Relaxed structures from a DFT study of GaEt3 adsorbed on bare monoclinic ZrO2(-111)

They can include metastable forms and reference structures, such as a clean host or a free molecule. Learned potentials proposed many of the starting structures, and made any amorphous part.

A slab (C6GaH15O72Zr36), relaxed in r2SCAN+rVV10 with the first 36 atoms held:
130
Lattice="11.9703 0 0 -4.9808 11.1149 0 0 0 30" pbc="T T F"
O 8.003 3.232 5
O 2.352 6.937 5
O -3.298 10.642 5
O 10.682 0.442 5.446
O 5.032 4.147 5.446
O -0.619 7.852 5.446
O 4.436 0.532 5.537
O -1.214 4.237 5.537
O 5.106 7.942 5.537
O 8.232 0.659 5.926
Zr 9.528 2.347 5.899
O 2.582 4.364 5.926
Zr 3.877 6.052 5.899
O -3.069 8.069 5.926
Zr -1.773 9.757 5.899
O 1.8 2.027 6.142
O 8.12 5.732 6.142
O 2.47 9.437 6.142
Zr 3.832 2.599 6.155
Zr -1.819 6.304 6.155
Zr 4.501 10.009 6.155
Zr 6.307 0.128 6.431
Zr 0.589 0.353 6.428
Zr 0.657 3.833 6.431
Zr 6.909 4.058 6.428
Zr 6.976 7.538 6.431
Zr 1.258 7.763 6.428
O 5.876 2.143 6.948
O 0.226 5.848 6.948
O 6.546 9.553 6.948
O -0.562 2.257 7.149
O 5.758 5.962 7.149
O 0.108 9.667 7.149
O 8.593 3.098 7.498
O 2.943 6.803 7.498
O -2.708 10.508 7.498
O 3.777 2.958 8.138
O -1.874 6.663 8.138
O 4.446 10.372 8.133
O 6.693 0.217 8.511
O 1.045 3.923 8.513
O 7.365 7.625 8.51
O 0.242 0.306 8.742
O 6.563 4.009 8.737
O 0.91 7.712 8.737
Zr 5.541 2.068 9.049
Zr -0.108 5.776 9.05
Zr 6.212 9.479 9.052
O 4.251 0.473 9.202
O -1.403 4.179 9.193
O 4.919 7.88 9.188
Zr -0.284 2.298 9.302
Zr 6.045 6 9.287
Zr 0.395 9.702 9.29
Zr 8.619 3.611 9.516
Zr 2.968 7.315 9.519
Zr -2.683 11.005 9.51
O 9.742 1.724 9.616
O 4.093 5.428 9.605
O -1.558 9.133 9.599
Zr 8.45 0.121 9.755
Zr 2.805 3.845 9.752
Zr -2.852 7.541 9.76
O 1.786 1.89 10.065
O 8.101 5.598 10.072
O 2.448 9.3 10.065
O 7.3 1.984 10.298
O 1.647 5.684 10.304
O -3.998 9.389 10.297
O 4.566 2.942 10.668
O -1.083 6.652 10.668
O 5.205 10.323 10.654
O -0.239 2.845 11.317
O 6.074 6.533 11.302
O 0.424 10.212 11.31
O 8.925 3.65 11.666
O 3.251 7.344 11.656
O -2.378 11.059 11.659
O 8.107 0.048 11.857
O 2.47 3.754 11.854
O -3.189 7.481 11.856
Zr 1.484 1.81 12.282
Zr 7.69 2.064 12.369
Zr 7.75 5.562 12.37
Zr 2.037 5.762 12.39
Zr 2.115 9.244 12.376
Zr -3.617 9.484 12.397
O 0.2 0.19 12.46
O 6.551 3.878 12.636
Zr -1.131 7.019 12.648
Zr 5.184 10.721 12.642
Zr 4.521 3.305 12.651
O 0.9 7.565 12.664
O 5.773 1.542 12.903
Zr -1.218 3.569 12.924
O 0.113 5.218 12.915
Zr 5.134 7.269 12.906
O 6.44 8.965 12.898
Zr -0.498 10.956 12.916
O 9.582 1.652 13.212
O 3.933 5.368 13.244
O -1.709 9.063 13.248
O 3.314 1.751 13.346
O -2.34 5.48 13.329
O 3.984 9.152 13.35
O 0.383 2.589 13.793
O 6.661 6.38 13.801
O 1.024 10.068 13.808
H -3.382 11.027 14.624
H 2.143 4.244 14.961
H 5.926 11.037 14.983
H 9.728 3.886 15.081
H -4.115 9.506 15.227
C -3.963 10.574 15.443
C 11.69 0.218 15.704
H 8.789 1.57 15.688
Ga -0.077 2.218 15.674
C 10.154 3.262 15.886
C 1.86 4.373 16.012
H 1.026 5.082 16.034
H -3.297 10.621 16.307
C 9.034 2.356 16.408
H 2.708 4.846 16.517
H 2.325 2.341 16.581
H 8.115 2.907 16.632
C 1.47 3.025 16.619
H -1.58 4.027 16.636
H 6.292 11.008 16.663
H 9.336 1.851 17.329
H 1.226 3.149 17.679

A slab (C6GaH15O72Zr36), relaxed in r2SCAN+rVV10 with the first 36 atoms held:
130
Lattice="11.9703 0 0 -4.9808 11.1149 0 0 0 30" pbc="T T F"
O 8.003 3.232 5
O 2.352 6.937 5
O -3.298 10.642 5
O 10.682 0.442 5.446
O 5.032 4.147 5.446
O -0.619 7.852 5.446
O 4.436 0.532 5.537
O -1.214 4.237 5.537
O 5.106 7.942 5.537
O 8.232 0.659 5.926
Zr 9.528 2.347 5.899
O 2.582 4.364 5.926
Zr 3.877 6.052 5.899
O -3.069 8.069 5.926
Zr -1.773 9.757 5.899
O 1.8 2.027 6.142
O 8.12 5.732 6.142
O 2.47 9.437 6.142
Zr 3.832 2.599 6.155
Zr -1.819 6.304 6.155
Zr 4.501 10.009 6.155
Zr 6.307 0.128 6.431
Zr 0.589 0.353 6.428
Zr 0.657 3.833 6.431
Zr 6.909 4.058 6.428
Zr 6.976 7.538 6.431
Zr 1.258 7.763 6.428
O 5.876 2.143 6.948
O 0.226 5.848 6.948
O 6.546 9.553 6.948
O -0.562 2.257 7.149
O 5.758 5.962 7.149
O 0.108 9.667 7.149
O 8.593 3.098 7.498
O 2.943 6.803 7.498
O -2.708 10.508 7.498
O 3.777 2.959 8.138
O -1.875 6.66 8.138
O 4.446 10.371 8.134
O 6.693 0.216 8.511
O 1.045 3.924 8.514
O 7.365 7.624 8.51
O 0.241 0.307 8.743
O 6.563 4.009 8.738
O 0.91 7.712 8.737
Zr 5.542 2.068 9.048
Zr -0.107 5.776 9.05
Zr 6.211 9.48 9.052
O 4.251 0.473 9.202
O -1.402 4.179 9.199
O 4.919 7.88 9.188
Zr -0.285 2.3 9.309
Zr 6.046 6 9.286
Zr 0.394 9.702 9.289
Zr 8.62 3.609 9.517
Zr 2.968 7.315 9.52
Zr -2.683 11.006 9.508
O 9.74 1.722 9.614
O 4.094 5.429 9.605
O -1.56 9.133 9.596
Zr 8.451 0.12 9.755
Zr 2.805 3.846 9.751
Zr -2.852 7.541 9.758
O 1.786 1.892 10.064
O 8.101 5.596 10.072
O 2.447 9.299 10.064
O 7.301 1.984 10.297
O 1.646 5.684 10.305
O -3.999 9.39 10.295
O 4.567 2.941 10.667
O -1.08 6.656 10.668
O 5.209 10.325 10.657
O -0.247 2.831 11.328
O 6.075 6.536 11.3
O 0.419 10.207 11.311
O 8.927 3.646 11.672
O 3.249 7.344 11.656
O -2.38 11.059 11.654
O 8.103 0.043 11.854
O 2.472 3.755 11.852
O -3.189 7.482 11.851
Zr 1.483 1.808 12.279
Zr 7.692 2.059 12.368
Zr 7.75 5.56 12.365
Zr 2.037 5.761 12.39
Zr 2.114 9.243 12.376
Zr -3.62 9.483 12.39
O 0.204 0.188 12.487
Zr 4.523 3.304 12.648
O 6.551 3.876 12.632
Zr -1.133 7.022 12.647
Zr 5.182 10.719 12.646
O 0.899 7.564 12.667
O 5.774 1.541 12.903
Zr -1.221 3.575 12.949
O 0.113 5.221 12.924
Zr 5.135 7.267 12.906
O 6.443 8.963 12.911
Zr -0.501 10.956 12.916
O 9.577 1.636 13.217
O 3.935 5.371 13.241
O 3.316 1.747 13.342
O -2.341 5.487 13.315
O -1.723 9.07 13.257
O 3.983 9.15 13.35
O 0.41 2.605 13.793
O 6.662 6.375 13.8
O 1.021 10.068 13.808
H -3.46 11.08 14.736
H 9.411 3.588 14.933
H 2.416 3.943 14.949
H 10.834 0.064 15.002
H -4.233 9.606 15.382
C -4.067 10.676 15.562
Ga -0.112 2.337 15.655
C 10.158 3.499 15.743
H -1.01 5.532 15.712
C 11.591 0.352 15.751
H 1.375 5.113 15.754
C 2.068 4.283 15.929
H 9.594 2.866 16.443
C -1.595 4.88 16.366
H -3.427 10.751 16.444
H 2.936 4.691 16.456
H 9.435 5.396 16.579
H 11.129 0.065 16.701
C 1.394 3.133 16.677
H 2.13 2.346 16.874
H -1.039 4.797 17.302
H 1.045 3.471 17.658

A slab (C6GaH15O72Zr36), relaxed in r2SCAN+rVV10 with the first 36 atoms held:
130
Lattice="11.9703 0 0 -4.9808 11.1149 0 0 0 30" pbc="T T F"
O 8.003 3.232 5
O 2.352 6.937 5
O -3.298 10.642 5
O 10.682 0.442 5.446
O 5.032 4.147 5.446
O -0.619 7.852 5.446
O 4.436 0.532 5.537
O -1.214 4.237 5.537
O 5.106 7.942 5.537
O 8.232 0.659 5.926
Zr 9.528 2.347 5.899
O 2.582 4.364 5.926
Zr 3.877 6.052 5.899
O -3.069 8.069 5.926
Zr -1.773 9.757 5.899
O 1.8 2.027 6.142
O 8.12 5.732 6.142
O 2.47 9.437 6.142
Zr 3.832 2.599 6.155
Zr -1.819 6.304 6.155
Zr 4.501 10.009 6.155
Zr 6.307 0.128 6.431
Zr 0.589 0.353 6.428
Zr 0.657 3.833 6.431
Zr 6.909 4.058 6.428
Zr 6.976 7.538 6.431
Zr 1.258 7.763 6.428
O 5.876 2.143 6.948
O 0.226 5.848 6.948
O 6.546 9.553 6.948
O -0.562 2.257 7.149
O 5.758 5.962 7.149
O 0.108 9.667 7.149
O 8.593 3.098 7.498
O 2.943 6.803 7.498
O -2.708 10.508 7.498
O 3.776 2.955 8.139
O -1.876 6.651 8.136
O 4.443 10.366 8.139
O 6.695 0.215 8.513
O 1.043 3.921 8.515
O 7.361 7.623 8.509
O 0.241 0.309 8.741
O 6.561 4.005 8.738
O 0.912 7.711 8.735
Zr -0.104 5.773 9.049
Zr 5.542 2.068 9.05
Zr 6.206 9.483 9.052
O 4.254 0.472 9.203
O -1.399 4.178 9.219
O 4.919 7.882 9.2
Zr -0.286 2.299 9.317
Zr 6.044 5.997 9.285
Zr 0.395 9.7 9.289
Zr 8.618 3.603 9.518
Zr 2.967 7.312 9.521
Zr -2.682 11.013 9.503
O 9.733 1.721 9.601
O 4.092 5.427 9.6
O -1.562 9.133 9.589
Zr -2.851 7.54 9.746
Zr 8.452 0.119 9.764
Zr 2.805 3.841 9.755
O 1.784 1.893 10.068
O 8.099 5.592 10.068
O 2.449 9.296 10.07
O 7.298 1.979 10.303
O 1.647 5.683 10.304
O -4.001 9.393 10.282
O 4.566 2.942 10.671
O -1.076 6.665 10.657
O 5.228 10.347 10.674
O -0.267 2.774 11.345
O 6.063 6.515 11.304
O 0.413 10.194 11.312
O -2.39 11.054 11.639
O 8.916 3.641 11.678
O 3.248 7.338 11.662
O -3.192 7.476 11.833
O 8.101 0.037 11.861
O 2.466 3.75 11.855
Zr 1.467 1.802 12.296
Zr 7.685 2.054 12.376
Zr 7.741 5.553 12.357
Zr 2.032 5.757 12.392
Zr 2.108 9.239 12.382
Zr -3.621 9.471 12.362
O 0.231 0.164 12.598
O 6.542 3.868 12.641
Zr -1.137 7.022 12.635
Zr 4.513 3.298 12.657
O 0.897 7.561 12.677
Zr 5.178 10.711 12.672
O 5.766 1.534 12.904
O 0.098 5.216 12.896
Zr 5.132 7.259 12.912
O 6.438 8.942 12.889
Zr -0.51 10.952 12.912
Zr -1.24 3.579 12.968
O 9.569 1.629 13.231
O 3.31 1.729 13.336
O 3.911 5.359 13.264
O -2.347 5.502 13.291
O -1.747 9.077 13.262
O 3.981 9.149 13.363
O 0.412 2.622 13.81
O 6.657 6.364 13.8
O 1.011 10.066 13.808
H 9.309 3.689 14.817
H 6.467 10.939 14.875
H 3.056 3.107 15.423
H 1.343 5.037 15.415
C 10.062 3.672 15.623
H 10.004 0.474 15.689
Ga 0.038 2.892 15.7
H -1.371 5.786 15.785
C 11.013 0.08 15.851
C 1.381 4.267 16.2
H 9.628 2.903 16.275
C 2.793 3.688 16.313
C -1.944 5.031 16.329
H 3.558 4.459 16.446
H 9.01 5.415 16.449
H 5.935 10.256 16.403
C -0.05 1.098 16.547
H 0.962 0.691 16.636
H 1.111 4.782 17.126
H 2.87 3.002 17.16
H -1.496 4.957 17.323
H -0.399 1.247 17.575

The free adsorbate (C6GaH15), relaxed in r2SCAN+rVV10:
22
C6GaH15
Ga -0.413 -0.249 0.14
C 0.902 -2.857 -0.356
C -0.415 -2.103 -0.533
H 0.859 -3.871 -0.763
H 1.728 -2.344 -0.855
H 1.176 -2.943 0.697
H -1.237 -2.64 -0.046
H -0.697 -2.064 -1.592
C 2.013 1.173 -0.446
C 1.275 0.565 0.757
H 1.419 1.949 -0.937
H 2.961 1.634 -0.155
H 2.245 0.419 -1.203
H 1.908 -0.186 1.238
H 1.077 1.341 1.501
C -1.912 2.261 0.611
C -2.054 0.842 0.06
H -1.627 2.254 1.666
H -1.139 2.822 0.081
H -2.84 2.833 0.531
H -2.383 0.866 -0.986
H -2.846 0.299 0.588
